Relaxed structures from a DFT study of a free-standing (0001) film of 9 cation layers cut from layered hexagonal (P63/mmc) AlN; indexed on a 3.3 × 3.3 × 4.1 Å cell, bare

They can include metastable forms, forms that only their symmetry keeps from distorting, and reference structures, such as a clean host or a free molecule. Many lattices were held, and may come from another functional. Learned potentials proposed many of the starting structures, and made any amorphous part.

A film (9 Al and 9 N atoms), relaxed in r2SCAN+rVV10:
18
Lattice="3.2885 0 0 1.6442 2.8479 0 0 0 30.6" pbc="T T F"
N 3.289 1.899 7.012
Al 1.645 0.949 7.104
N 1.645 0.949 9.122
Al 3.289 1.899 9.106
Al 1.645 0.95 11.179
N 3.289 1.899 11.176
N 1.646 0.951 13.239
Al 3.29 1.9 13.239
Al 1.646 0.952 15.3
N 3.291 1.902 15.3
N 1.647 0.953 17.361
Al 3.291 1.903 17.361
Al 1.648 0.955 19.421
N 3.292 1.904 19.424
N 1.648 0.955 21.478
Al 3.293 1.905 21.494
Al 1.649 0.956 23.496
N 3.293 1.905 23.588
